Relaxed structures from a DFT study of interstitial H near the interface of amorphous Al2O3 on amorphous In3GaZn2O8

They can include metastable forms and reference structures, such as a clean host or a free molecule. Learned potentials proposed many of the starting structures, and made any amorphous part.

A periodic cell (Al52Ga10In30O158Zn20), relaxed in r2SCAN:
270
Lattice="11 0 0 0 11 0 0 0 26.1985" pbc="T T T"
O 7.526 9.477 0.245
O 0.324 10.061 0.2
In 8.23 3.526 0.416
O 5.531 7.157 0.629
In 2.547 3.743 0.678
Zn 6.945 0.244 0.832
Zn 3.594 0.336 0.781
O 9.178 5.205 1.049
Ga 5.728 5.275 1.073
In 3.442 7.447 1.095
In 9.375 9.09 1.102
O 5.969 3.198 1.169
O 1.286 7.715 1.151
O 3.851 5.212 1.429
In 0.066 6.007 1.456
Zn 0.042 2.393 1.64
O 9.17 2.251 1.722
O 3.27 9.668 1.738
O 3.301 2.026 1.934
Zn 1.332 9.715 1.946
O 1.02 3.958 2.29
O 5.851 0.115 2.441
O 9.413 7.496 2.453
O 0.862 0.768 2.562
O 8.848 10.534 2.552
In 5.341 2.125 2.825
O 6.483 5.632 2.817
Zn 8.427 5.733 2.773
O 3.889 7.267 3.147
Zn 4.178 5.213 3.433
Ga 10.313 0.066 3.529
Ga 2.337 1.501 3.478
Zn 8.882 2.737 3.553
O 0.538 6.484 3.626
O 0.249 9.422 3.619
In 4.28 9.415 3.581
O 7.176 1.966 3.95
O 9.439 4.511 4.059
Ga 10.179 7.729 4.161
O 6.158 8.884 4.195
In 7.26 10.674 4.152
O 3.532 0.324 4.294
O 4.736 3.531 4.253
Zn 2.28 7.089 4.277
In 0.651 4.415 4.355
O 10.092 1.518 4.588
In 6.45 6.879 4.707
O 2.663 5.268 4.799
O 1.812 2.564 4.893
O 8.563 7.114 5.085
O 2.965 8.628 5.256
Zn 1.22 9.474 5.329
O 8.894 10.148 5.5
In 6.381 2.858 5.665
O 6.869 4.974 5.813
O 10.895 8.097 5.903
O 6.326 0.449 5.965
Zn 4.296 0.469 6.074
In 3.235 3.853 6.124
In 8.989 5.011 6.123
O 0.146 4.824 6.371
O 5.228 6.92 6.407
In 9.245 1.005 6.45
Zn 1.3 1.566 6.538
O 4.586 2.349 6.652
O 8.249 2.926 6.717
O 1.479 10.651 6.78
In 8.941 8.457 6.956
Zn 0.385 6.583 7.13
In 3.841 8.204 7.163
Zn 5.989 5.49 7.523
O 10.739 1.785 7.591
O 4.311 10.248 7.619
O 9.405 6.434 7.706
O 2.215 2.861 7.756
O 4.167 4.774 7.948
O 7.171 8.716 8.034
In 6.445 10.703 7.974
O 1.671 7.769 8.069
Ga 0.929 9.562 8.129
O 8.354 0.556 8.302
O 10.163 9.441 8.53
In 4.152 2.606 8.733
In 7.925 2.699 8.818
O 6.038 1.718 8.963
In 0.476 3.091 9.003
O 7.035 4.702 9.036
O 4.366 7.95 9.22
Zn 8.836 5.693 9.412
O 9.594 3.849 9.683
In 3.749 5.64 9.764
In 3.865 10.041 9.811
O 3.363 1.095 9.943
O 1.68 9.806 9.864
In 6.468 8.075 9.978
In 9.511 10.896 9.958
Zn 1.258 7.897 10.207
O 5.979 10.19 10.162
O 1.894 4.078 10.311
O 10.904 1.432 10.409
O 8.226 7.164 10.496
Zn 1.621 0.679 10.648
O 4.586 3.655 10.602
Zn 6.206 1.126 10.829
O 8.146 1.435 10.789
O 5.453 6.262 10.911
Zn 6.436 4.596 11.018
O 2.624 6.789 11.093
O 10.888 6.855 11.087
Ga 3.094 3.076 11.561
In 9.378 2.781 11.677
O 9.751 9.584 11.696
Ga 9.371 7.683 11.817
In 1.192 5.407 11.922
O 3.717 9.569 11.98
In 4.366 7.436 12.234
O 2.245 1.601 12.293
O 7.816 4.188 12.29
O 10.939 3.721 12.519
O 6.203 8.459 12.49
O 5.429 1.18 12.578
Zn 5.514 10.264 12.75
O 2.904 4.406 12.819
O 10.235 0.988 13.322
Ga 10.365 10.02 13.399
Ga 0.999 1.595 13.596
O 8.846 7.506 13.555
In 2.556 9.469 13.667
O 0.619 8.607 13.775
O 0.7 5.757 13.983
O 3.413 7.525 14.004
Ga 5.939 2.028 14.098
O 5.682 3.867 14.063
Al 7.54 4.224 14.071
Al 10.909 4.237 14.19
Zn 3.909 4.582 14.346
O 7.751 2.399 14.398
In 7.164 8.364 14.396
O 1.427 0.027 14.514
O 6.338 10.321 14.599
O 0.883 2.924 14.823
O 9.316 4.543 14.808
Al 0.667 7.21 14.906
O 9.406 10.053 14.958
O 7.201 5.723 15.193
In 9.126 1.138 15.312
O 3.086 9.402 15.731
O 5.228 1.551 15.811
Al 8.904 6.013 15.79
Al 3.635 7.638 15.845
O 4.032 5.769 15.903
O 10.194 7.258 15.901
O 5.596 7.684 15.892
O 1.896 6.899 16.131
Al 6.112 0.015 16.188
O 2.978 3.54 16.297
Al 5.767 5.863 16.328
Al 9.735 8.948 16.317
Al 1.829 10.534 16.257
Al 1.22 2.677 16.589
O 8.045 8.442 16.551
O 10.362 2.099 16.742
Al 2.336 5.223 16.671
O 7.74 0.427 16.785
O 2.038 1.15 16.869
Al 4.531 2.845 16.891
O 0.298 9.723 16.913
O 0.591 4.362 17.027
O 5.739 4.161 17.12
Al 9.74 3.616 17.439
O 8.821 5.154 17.364
Al 6.512 8.29 17.418
O 5.468 9.858 17.352
O 3.82 7.764 17.847
O 8.016 2.893 17.863
O 6.587 6.403 17.915
Al 7.235 4.478 18.057
O 2.579 10.276 18.213
Al 7.854 1.234 18.348
Al 4.076 9.419 18.325
O 4.204 2.029 18.41
O 2.495 5.343 18.429
Al 2.527 1.147 18.699
O 1.395 2.61 18.748
Al 0.816 9.647 18.657
Al 2.676 6.994 18.945
Al 1.062 4.419 19.083
O 6.429 0.61 19.18
O 10.17 3.535 19.206
O 1.293 8.028 19.159
O 6.773 8.565 19.195
O 10.118 9.13 19.247
O 9.291 0.904 19.351
O 10.979 5.79 19.443
O 0.766 0.243 19.541
Al 10.85 1.875 19.521
Al 7.162 6.836 19.647
O 7.473 4.788 19.825
Al 10.619 7.478 19.9
Al 5.049 1.581 19.955
Al 9.383 5.081 19.992
O 8.872 6.854 20.029
O 4.492 9.398 20.127
Al 6.338 10.014 20.271
Al 9.438 10.378 20.255
O 3.319 0.937 20.388
O 3.383 6.812 20.545
O 5.883 6.425 20.839
O 1.792 4.341 20.889
O 5.883 2.876 20.954
O 7.929 10.226 21.058
O 0.411 1.937 21.256
Al 6.089 4.678 21.311
Al 4.778 7.801 21.287
O 5.523 0.407 21.388
Al 0.917 0.222 21.462
O 2.047 9.861 21.538
Al 3.762 10.535 21.474
Al 2.895 5.528 21.641
O 0.105 7.464 21.617
O 9.792 4.664 21.652
O 10.374 10.432 21.729
O 6.12 8.815 21.953
Al 1.33 3.127 22.091
O 4.314 4.603 22.201
Al 6.459 1.717 22.305
Al 1.657 8.187 22.387
Al 0.06 5.791 22.54
O 3.577 8.286 22.583
O 8.124 2.313 22.699
Al 7.503 9.598 22.65
O 7.132 4.883 22.823
O 1.835 6.329 22.803
O 2.722 2.441 23.004
Al 8.768 4.117 22.996
O 0.597 4.07 23.342
O 3.94 10.935 23.296
O 0.98 0.444 23.425
Al 10.396 10.012 23.428
Al 4.096 3.433 23.525
O 8.922 8.916 23.465
O 6.981 0.1 23.567
O 5.543 2.421 23.689
O 9.759 5.913 23.773
Al 2.613 0.884 23.885
O 0.692 8.823 23.857
O 4.932 6.428 24.09
Al 6.486 5.766 24.244
Al 4.08 7.905 24.213
Al 8.496 1.509 24.267
Al 9.174 7.4 24.426
Al 5.365 10.804 24.359
O 9.791 0.33 24.564
O 9.302 3.374 24.612
O 7.481 7.125 24.842
O 5.324 9.097 24.821
Al 0.038 3.84 24.979
O 3.959 3.394 25.31
O 2.752 8.041 25.344
Al 0.495 0.6 25.367
O 2.317 0.622 25.561
Al 5.646 2.597 25.604
O 6.544 4.603 25.58
Al 0.956 8.405 25.627
O 7.422 1.792 25.664
O 5.151 0.772 25.834
O 10.195 7.781 25.802
Al 6.489 8.22 25.841
O 0.414 2.32 25.867
O 0.972 4.944 25.992

A periodic cell (Al104Ga20HIn60O316Zn40, charge +1), relaxed in HSE06:
541
Lattice="11 11 0 -11 11 0 0 0 26.1985" pbc="T T T"
O -3.485 9.472 0.234
O 0.323 10.047 0.191
O 0.324 21.056 0.211
O 7.533 9.448 0.257
In -2.771 3.505 0.39
In -2.739 14.526 0.393
O -5.482 7.179 0.607
O 5.54 7.16 0.624
In 2.567 3.755 0.662
In 2.576 14.739 0.651
Zn -4.088 11.233 0.803
Zn 6.912 11.204 0.809
Zn -7.413 11.348 0.767
Zn 3.595 11.327 0.77
O -1.782 5.153 1.025
Ga -5.275 5.294 1.029
In -1.633 9.097 1.048
In 3.462 7.452 1.076
O 1.305 7.69 1.125
O 5.985 14.171 1.135
O -1.772 16.182 1.051
Ga -5.257 16.282 1.071
In 3.458 18.464 1.109
O 1.305 18.703 1.149
In -1.63 20.069 1.106
O -5.023 14.212 1.159
O 3.863 5.218 1.419
In 0.071 6.003 1.399
O 3.857 16.213 1.413
In 0.102 16.997 1.443
Zn 0.033 2.414 1.605
Zn 0.077 13.422 1.617
O -1.837 2.236 1.709
O -7.739 9.677 1.75
O 3.268 9.658 1.737
O -1.794 13.276 1.716
Zn 1.332 9.693 1.929
O -7.707 13.044 1.926
O 3.304 13.02 1.923
Zn -9.677 9.703 1.952
O 1.033 3.959 2.28
O 1.054 14.989 2.285
O -1.589 7.493 2.368
O 5.85 11.1 2.443
O -5.158 11.153 2.435
O -2.158 10.519 2.533
O -1.539 18.483 2.452
O 8.851 10.477 2.606
O -10.147 11.793 2.567
O 0.88 11.787 2.55
O -4.505 5.638 2.744
Zn -2.564 5.716 2.72
In 5.366 13.103 2.776
In -5.664 13.155 2.797
O -4.486 16.662 2.806
Zn -2.543 16.731 2.751
O 3.872 7.268 3.136
O -7.056 7.257 3.165
Zn 4.121 5.212 3.421
Ga -0.674 11.09 3.442
Zn 4.116 16.121 3.403
Zn -2.147 2.682 3.54
Ga 10.328 11.08 3.502
Ga -8.678 12.544 3.47
Ga 2.361 12.507 3.482
Zn -2.11 13.738 3.541
O 0.505 6.484 3.588
O 0.224 9.429 3.588
In 4.258 9.416 3.572
In -6.745 9.468 3.578
O 0.594 17.509 3.644
O 0.256 20.438 3.647
O -3.839 13.005 3.933
O -1.595 4.472 4.011
O 7.152 12.914 3.976
Ga -0.861 7.731 4.069
In -3.76 10.717 4.116
O -1.543 15.512 4.058
Zn 2.248 7.09 4.232
O -4.88 8.942 4.197
O 6.13 8.893 4.194
In 7.258 10.657 4.189
O -6.278 14.547 4.224
O 4.711 14.458 4.195
Ga -0.783 18.732 4.155
In 0.613 4.427 4.321
O 3.506 11.296 4.313
O -7.483 11.374 4.287
In 0.669 15.442 4.331
Zn 2.353 18.093 4.318
In -4.66 6.892 4.54
O -0.968 1.465 4.619
O -0.942 12.47 4.576
In 6.458 6.891 4.668
O 2.626 5.277 4.816
O 2.698 16.253 4.844
O 1.77 2.583 4.894
O -2.544 7.108 4.94
O 1.778 13.568 4.876
O -2.434 18.133 5.073
O 2.89 8.645 5.226
O -8.038 8.713 5.232
Zn 1.13 9.444 5.35
Zn 1.196 20.492 5.388
O -2.225 10.165 5.54
O 8.817 10.142 5.646
In 6.304 13.83 5.64
In -4.638 13.927 5.619
O -4.21 4.957 5.665
O -0.275 8.107 5.841
O -4.108 16.016 5.799
O -4.676 11.512 5.944
O -0.143 19.113 5.928
In -2.11 4.97 6.027
O 6.344 11.412 6.031
Zn -6.684 11.566 6.035
In 3.178 3.86 6.134
Zn 4.34 11.424 6.071
In -1.99 16.006 6.104
In 3.159 14.835 6.196
O 0.028 4.85 6.292
O -5.813 6.974 6.306
O 0.155 15.864 6.322
O 5.27 6.992 6.392
In -1.805 12.027 6.425
In 9.186 12.037 6.494
Zn 1.168 12.579 6.498
Zn 1.21 1.619 6.569
O 4.521 13.32 6.618
O -6.406 13.426 6.645
O -2.88 2.929 6.749
In -2.26 8.386 6.737
O -2.808 13.939 6.705
O 1.127 10.645 6.807
O -9.793 10.686 6.85
In -2.105 19.402 6.917
Zn 0.247 6.587 7.04
In 3.778 8.173 7.098
In -7.076 8.328 7.121
Zn 0.415 17.601 7.091
Zn -5.16 5.453 7.306
O -0.367 1.997 7.55
O -0.376 12.93 7.547
Zn -5.007 16.533 7.491
O -1.77 6.442 7.598
O 4.332 10.172 7.618
O -6.696 10.372 7.621
O 2.151 13.787 7.731
O -1.579 17.429 7.714
O 2.198 2.873 7.762
O 4.182 4.799 7.941
O 1.571 7.78 7.851
In -4.559 10.804 7.937
O 1.826 18.834 7.877
O -3.888 8.782 7.963
In 6.459 10.652 8.045
O 4.18 15.664 8.076
O 7.269 8.682 8.198
Ga 0.834 9.506 8.175
Ga 0.981 20.535 8.229
O -2.628 11.542 8.305
O 8.372 11.532 8.384
In 4.025 13.477 8.704
In -6.847 13.68 8.719
O -0.905 9.231 8.828
In -3.071 13.729 8.803
In 7.79 13.753 8.847
O -0.758 20.225 8.835
O -4.189 4.777 8.918
O 5.981 12.648 8.924
O -4.965 12.764 8.966
O -3.971 15.738 9.039
In 0.412 3.131 9.066
In 0.457 14.013 9.075
Zn -2.398 5.601 9.236
O 3.958 7.842 9.174
O -6.645 8.141 9.245
Zn -2.185 16.617 9.39
O -1.551 3.873 9.692
O -1.434 14.812 9.68
In 3.933 5.634 9.799
O 1.713 9.709 9.812
O -9.139 9.837 9.826
In 3.908 9.973 9.813
Zn 2.355 18.543 9.785
Zn 1.916 7.701 9.9
In -4.505 8.19 9.872
In -7.049 10.225 9.858
O 3.33 11.964 9.934
In -1.577 11.037 10.028
In 4.838 16.153 10.045
In 9.417 11.151 10.101
O -7.595 12.281 10.084
In 6.786 8.127 10.22
O 5.982 10.07 10.216
O -4.94 10.256 10.164
O 1.878 4.012 10.317
O -0.062 1.471 10.368
O -2.625 7.226 10.372
Ga -1.004 8.088 10.35
O -0.072 12.362 10.385
O 1.886 14.784 10.364
Ga -0.79 19.117 10.38
O 0.27 6.851 10.599
O -6.385 14.728 10.617
O 0.615 18.005 10.617
O -2.373 18.199 10.57
Zn 1.593 11.504 10.677
Zn -9.402 11.61 10.68
O 4.631 14.212 10.717
O -2.879 12.543 10.791
O 5.643 6.428 10.867
Zn -4.8 12.215 10.868
Zn 5.975 12.586 10.904
O 8.011 12.665 10.85
Zn -4.565 15.598 11.034
O 3.238 17.315 11.008
O -5.026 6.508 11.117
O 2.835 6.614 11.262
O -1.183 9.53 11.536
Ga -7.935 13.957 11.513
O -1.072 20.63 11.516
Ga 3.006 13.868 11.602
In -1.64 13.835 11.781
In 1.437 16.373 11.793
In -1.774 2.958 11.864
In 1.26 5.385 11.93
O 3.722 9.516 12.027
O -7.265 9.572 12.008
Zn -3.186 6.421 12.144
In -6.529 7.48 12.273
In 4.456 7.456 12.313
O 2.158 12.392 12.326
O -8.853 12.516 12.306
O -0.109 15.004 12.329
O -3.225 15.216 12.33
O -0.158 3.951 12.493
O -3.016 4.564 12.628
O 6.291 8.464 12.565
O -5.572 12.237 12.621
H -2.445 18.401 12.579
O -4.785 8.552 12.697
Zn 5.517 10.294 12.724
O 5.395 12.195 12.675
O 2.889 4.24 12.822
O 2.928 15.209 12.842
Zn -5.529 10.333 12.872
O -0.936 1.395 13.313
Ga -1.09 8.984 13.31
O -0.936 12.418 13.321
Ga -0.952 20.218 13.307
O -2.188 18.768 13.443
O -2.318 7.594 13.497
Ga 0.889 1.513 13.6
Ga 0.882 12.466 13.611
In 2.47 9.44 13.684
In -8.498 9.461 13.663
O 0.657 19.445 13.743
O 0.615 8.4 13.768
O 0.859 16.728 13.918
O 0.787 5.699 14.044
O 3.453 7.546 14.048
Al -0.039 15.255 14.04
O 3.427 18.535 14.001
O -5.332 14.915 14.125
Al -3.468 15.227 14.105
Al -0.076 4.212 14.225
Ga -5.086 13.073 14.167
Ga 5.909 13.055 14.177
O 5.686 14.893 14.238
Al -3.474 4.221 14.297
Zn 3.837 4.5 14.376
O 7.718 13.417 14.435
Zn 3.857 15.502 14.398
In 7.072 8.422 14.538
O -9.61 10.992 14.531
O -3.303 13.446 14.498
In -3.892 8.492 14.59
O 6.307 10.352 14.627
O 1.381 10.982 14.569
O -4.668 10.437 14.685
O 0.936 13.948 14.704
O -1.626 15.587 14.722
O 0.941 2.906 14.789
O -1.589 9.953 14.829
O 9.46 10.002 14.852
Al 0.734 18.108 14.911
Al 0.708 7.115 14.992
O -1.579 4.468 15.118
In -1.877 12.099 15.199
In 9.167 12.125 15.223
O -3.746 16.759 15.202
O -3.727 5.708 15.37
O -7.945 9.377 15.728
O 3.041 9.381 15.75
Al -2.043 16.932 15.818
O -0.835 18.254 15.787
O 4.047 5.764 15.918
O -0.828 7.274 15.896
Al -7.373 7.629 15.858
Al 3.629 7.632 15.884
O 5.607 7.673 15.933
O -5.763 12.582 15.88
O 5.246 12.552 15.885
O 4.042 16.777 15.93
Al -2.052 5.98 15.998
O -5.392 7.682 15.951
O 1.913 6.874 16.218
Al 6.139 11.028 16.232
O 1.898 17.863 16.181
O 3.013 3.532 16.296
Al 5.785 5.845 16.339
Al -1.262 8.991 16.319
Al -9.184 10.53 16.25
Al 1.815 10.547 16.284
Al -4.868 11.075 16.289
O 3.012 14.533 16.269
Al -1.245 19.96 16.289
Al -5.24 5.86 16.411
O 8.052 8.493 16.549
Al 1.206 13.673 16.457
Al 1.23 2.65 16.554
O -2.947 8.489 16.622
O -0.632 13.102 16.634
O -0.612 2.07 16.713
Al 2.376 5.193 16.709
O 7.801 11.421 16.747
Al 2.368 16.195 16.712
O -3.189 11.416 16.788
O 0.27 9.745 16.939
O -8.939 12.138 16.874
O 2.013 12.177 16.89
Al -6.452 13.867 16.937
Al 4.543 13.854 16.932
O 0.289 20.707 16.919
O 0.64 4.336 17.044
O -5.231 15.17 17.149
O 0.645 15.314 17.054
O 5.731 15.175 17.214
Al -1.236 3.601 17.386
O 5.489 9.846 17.37
O -5.523 9.861 17.393
O -2.131 16.097 17.365
Al -4.485 8.289 17.494
Al 6.533 8.278 17.461
Al -1.234 14.543 17.459
O -2.126 5.181 17.577
O 8.033 13.896 17.819
O -7.171 7.761 17.867
O 3.835 7.763 17.861
O -2.961 13.872 17.888
O -4.355 17.4 17.912
O -4.402 6.416 17.971
Al -3.754 4.458 18.125
Al -3.728 15.458 18.075
O -8.422 10.266 18.221
O 2.575 10.289 18.207
Al -6.928 9.414 18.348
Al 4.071 9.424 18.322
Al 7.895 12.232 18.315
Al -3.098 12.214 18.36
O -6.782 13.04 18.438
O 4.2 13.035 18.434
O 2.53 5.318 18.458
O 2.53 16.32 18.462
Al 0.816 9.644 18.677
Al -8.456 12.14 18.702
Al 2.53 12.164 18.715
Al 0.824 20.629 18.664
O 1.419 2.584 18.768
Al 2.683 6.981 18.947
O 1.415 13.591 18.864
Al 2.696 17.977 18.966
Al 1.079 4.39 19.078
Al 1.092 15.387 19.098
O -0.804 3.512 19.177
O 1.308 8.025 19.159
O 6.797 8.543 19.215
O -4.213 8.56 19.249
O -4.546 11.61 19.174
O 6.457 11.62 19.151
O -0.818 14.505 19.221
O 1.309 19.009 19.161
O -0.868 9.113 19.27
O 9.31 11.895 19.334
O -0.862 20.106 19.258
O 0.019 5.779 19.447
O -1.673 11.893 19.366
O 0.004 16.764 19.441
Al -0.13 1.862 19.512
O -10.237 11.217 19.552
O 0.772 11.219 19.584
Al -0.119 12.864 19.583
Al -3.818 6.83 19.697
Al -3.806 17.812 19.662
O -3.501 15.784 19.831
O -3.535 4.766 19.875
Al -1.592 5.066 19.938
Al -0.362 7.461 19.906
Al -0.354 18.456 19.905
O -2.105 6.833 20.026
Al -5.932 12.572 19.964
Al 5.066 12.567 19.955
Al -1.585 16.061 19.999
O -2.096 17.83 20.024
O -6.497 9.395 20.142
O 4.507 9.39 20.116
Al 9.464 10.373 20.243
Al -4.649 10.018 20.297
Al 6.356 10.011 20.263
Al -1.536 10.368 20.27
O -7.658 11.915 20.385
O 3.343 11.914 20.39
O 3.403 6.803 20.541
O 3.407 17.807 20.565
O 5.903 6.412 20.842
O 1.811 4.327 20.892
O -5.096 6.425 20.884
O 1.804 15.352 20.924
O 7.95 10.218 21.037
O -5.102 13.877 20.959
O 5.881 13.863 20.966
O -3.051 10.237 21.066
O 0.425 1.921 21.252
Al -6.202 7.803 21.306
Al 4.797 7.793 21.274
O 0.418 12.912 21.314
Al -4.901 15.672 21.325
Al 6.106 15.665 21.326
O -5.452 11.412 21.391
O 5.552 11.392 21.37
O -8.947 9.855 21.548
Al -7.233 10.522 21.477
Al 3.78 10.518 21.464
Al -10.081 11.209 21.459
Al 0.931 11.197 21.484
O -1.199 4.657 21.619
Al 2.909 5.517 21.633
O 0.122 7.452 21.617
O 2.069 9.845 21.556
O 0.133 18.442 21.619
O -0.612 10.412 21.747
O 10.378 10.422 21.73
O -1.185 15.652 21.66
Al 2.916 16.529 21.669
O 6.135 8.813 21.938
O -4.867 8.836 21.963
Al 1.337 3.117 22.082
Al 1.351 14.12 22.102
O 4.329 4.6 22.209
O 4.328 15.592 22.226
Al -4.524 12.728 22.303
Al 6.48 12.704 22.295
Al 1.673 8.165 22.384
Al 1.669 19.181 22.393
Al 0.068 5.773 22.51
Al 0.091 16.778 22.543
O -7.412 8.299 22.588
O 3.597 8.262 22.575
Al 7.522 9.592 22.627
Al -3.477 9.608 22.654
O -2.864 13.316 22.707
O 8.137 13.307 22.687
O -3.856 4.866 22.837
O 1.845 6.311 22.793
O -3.849 15.876 22.829
O 1.859 17.336 22.826
Al -2.209 4.121 22.976
O -8.275 13.441 23.012
O 2.731 13.414 23.014
Al -2.21 15.115 23.001
O 0.59 4.057 23.325
O -7.051 10.948 23.285
O 3.959 10.922 23.281
O 0.625 15.071 23.348
Al -0.587 9.997 23.438
O -10.018 11.437 23.423
O 0.989 11.409 23.445
Al -0.599 21.002 23.422
O -2.067 8.913 23.468
O 7 11.087 23.547
Al -6.894 14.424 23.522
Al 4.114 14.397 23.518
O -2.069 19.906 23.455
O -3.996 11.109 23.575
O -1.238 5.898 23.745
O -5.448 13.413 23.69
O 5.553 13.381 23.686
O -1.216 16.909 23.772
O 0.705 8.801 23.853
Al -8.388 11.879 23.874
Al 2.625 11.852 23.879
O 0.697 19.819 23.862
O 4.961 6.428 24.106
O -6.04 6.46 24.086
Al -4.5 5.771 24.236
Al -6.914 7.921 24.219
Al 4.102 7.899 24.203
Al 8.513 12.51 24.248
Al -4.491 16.761 24.246
Al -5.625 10.825 24.341
Al 5.388 10.795 24.33
Al -2.507 12.489 24.26
Al -1.809 7.386 24.402
Al -1.801 18.396 24.417
O -1.692 3.364 24.598
O -1.203 11.322 24.565
O 9.797 11.319 24.554
O -1.677 14.374 24.614
O -3.501 7.128 24.833
O -5.672 9.12 24.808
O 5.346 9.091 24.804
O -3.492 18.115 24.84
Al 0.045 3.816 24.959
Al 0.059 14.828 24.973
O 2.776 8.04 25.337
O -7.022 14.397 25.306
O 3.984 14.372 25.302
Al 0.497 0.584 25.351
Al 0.507 11.589 25.352
O 2.767 19.054 25.36
O -8.684 11.608 25.547
O -4.441 4.633 25.59
Al 0.972 8.392 25.611
O 2.327 11.599 25.553
O 7.43 12.779 25.639
Al -5.338 13.605 25.598
Al 5.656 13.555 25.589
O -4.426 15.61 25.59
Al 0.965 19.408 25.628
O -3.567 12.801 25.661
O 0.41 2.3 25.85
O -0.79 7.767 25.781
Al -4.514 8.22 25.807
Al 6.5 8.204 25.82
O 5.167 11.738 25.823
O -5.84 11.777 25.828
O -0.795 18.785 25.803
O 0.436 13.307 25.854
O 0.989 4.909 25.975
O 0.998 15.916 25.993
